Relaxed point defects in KNaO2 (P63/mmc)

Each is one defect in a periodic cell, named by the atoms that it adds and removes. Nearby atoms may have rearranged, and its site needn't be the most stable one. Unless it was free, the lattice is the bulk crystal's, which may come from another functional.

One interstitial H atom (HK14Na14O28, charge +1), loosely relaxed in r2SCAN:
57
Lattice="1.9019 9.8827 0 -7.6077 6.5885 0 -1.9019 3.2942 9.7499" pbc="T T T"
K -3.875 6.609 -0.001
O -5.737 12.1 1.64
O -5.727 5.397 1.708
O -1.942 5.503 1.655
O -0.028 8.802 1.663
O -7.029 8.986 1.713
O -4.389 8.955 1.712
O -1.848 12.046 1.659
H -5.997 9.123 1.839
Na -3.8 4.335 2.435
Na -0.024 4.521 2.438
Na -3.831 11.056 2.419
Na -5.748 14.235 2.441
Na -1.891 7.668 2.455
Na -0.047 10.918 2.486
Na -5.619 7.36 2.695
O -7.518 8.738 3.118
O -3.855 8.76 3.134
O -1.94 5.488 3.194
O -0.011 8.769 3.203
O -1.88 12.046 3.197
O -5.729 12.054 3.18
O -3.82 15.162 3.245
K -1.924 3.309 4.899
K -3.784 6.536 4.941
K -0.003 6.591 4.878
K -5.698 9.908 4.899
K -1.972 9.884 4.876
K -3.805 13.123 4.905
K -5.731 16.43 4.915
O -5.727 7.69 6.527
O -1.921 7.687 6.506
O -7.63 10.995 6.535
O -0.027 11.013 6.514
O -5.728 14.28 6.494
O -3.819 10.986 6.57
O -1.909 14.265 6.59
Na -7.634 15.42 7.243
Na -1.922 5.487 7.307
Na -7.619 8.796 7.291
Na -3.835 8.81 7.301
Na -5.713 12.09 7.286
Na -1.935 12.085 7.336
Na -3.808 15.378 7.294
O -1.943 7.719 8.036
O -0.008 10.999 8.049
O -5.692 14.324 8.02
O -5.724 7.697 8.064
O -7.63 11 8.068
O -3.844 10.995 8.104
O -1.914 14.276 8.126
K -7.57 13.352 9.461
K -3.831 6.629 9.692
K -9.484 9.857 9.733
K -1.915 9.913 9.708
K -3.861 13.184 9.734
K -5.707 16.483 9.731

One interstitial H atom (HK14Na14O28, charge -1), loosely relaxed in r2SCAN:
57
Lattice="1.9019 9.8827 0 -7.6077 6.5885 0 -1.9019 3.2942 9.7499" pbc="T T T"
K -3.825 6.604 0.044
K 0.013 6.55 0.039
K -1.855 9.906 0.042
K -3.787 13.194 0.022
O 0.017 2.198 1.231
O -5.668 5.485 1.698
O -1.883 5.505 1.684
O -3.775 8.795 1.684
O 0.016 8.778 1.685
O -5.685 12.104 1.688
O -1.9 12.08 1.688
Na -3.765 4.39 2.449
Na -1.879 7.692 2.448
H -7.592 8.787 2.38
Na -3.803 10.981 2.45
Na 0.019 4.279 2.471
Na -5.78 7.753 2.473
Na 0.118 11.043 2.463
Na -5.685 14.301 2.451
O -5.666 5.476 3.232
O -1.885 5.509 3.218
O -3.767 8.793 3.219
O 0.013 8.777 3.221
O -5.679 12.106 3.222
O -1.904 12.077 3.222
O -7.588 8.794 3.657
K -1.901 3.318 4.92
K -3.81 6.609 4.872
K -5.674 9.9 4.922
K -1.861 9.908 4.869
K -7.601 13.147 4.87
K -3.788 13.173 4.888
K -5.69 16.458 4.916
O -1.899 7.696 6.507
O -1.92 14.29 6.544
O -5.669 7.683 6.582
O -7.592 11.035 6.566
O -3.774 11.004 6.602
O -0.022 10.956 6.588
O -5.682 14.252 6.563
Na -7.602 8.798 7.222
Na -3.799 8.798 7.328
Na -1.887 12.08 7.344
Na -7.592 15.357 7.313
Na -3.792 15.393 7.33
Na -1.898 5.493 7.412
Na -5.686 12.081 7.35
O -1.893 7.725 8.042
O -5.723 7.711 8.116
O -7.567 10.97 8.098
O -3.784 10.99 8.138
O -5.668 14.286 8.096
O -1.929 14.27 8.078
O -7.595 17.531 8.121
K -3.809 6.611 9.734
K -9.482 9.858 9.732
K -7.576 13.2 9.731
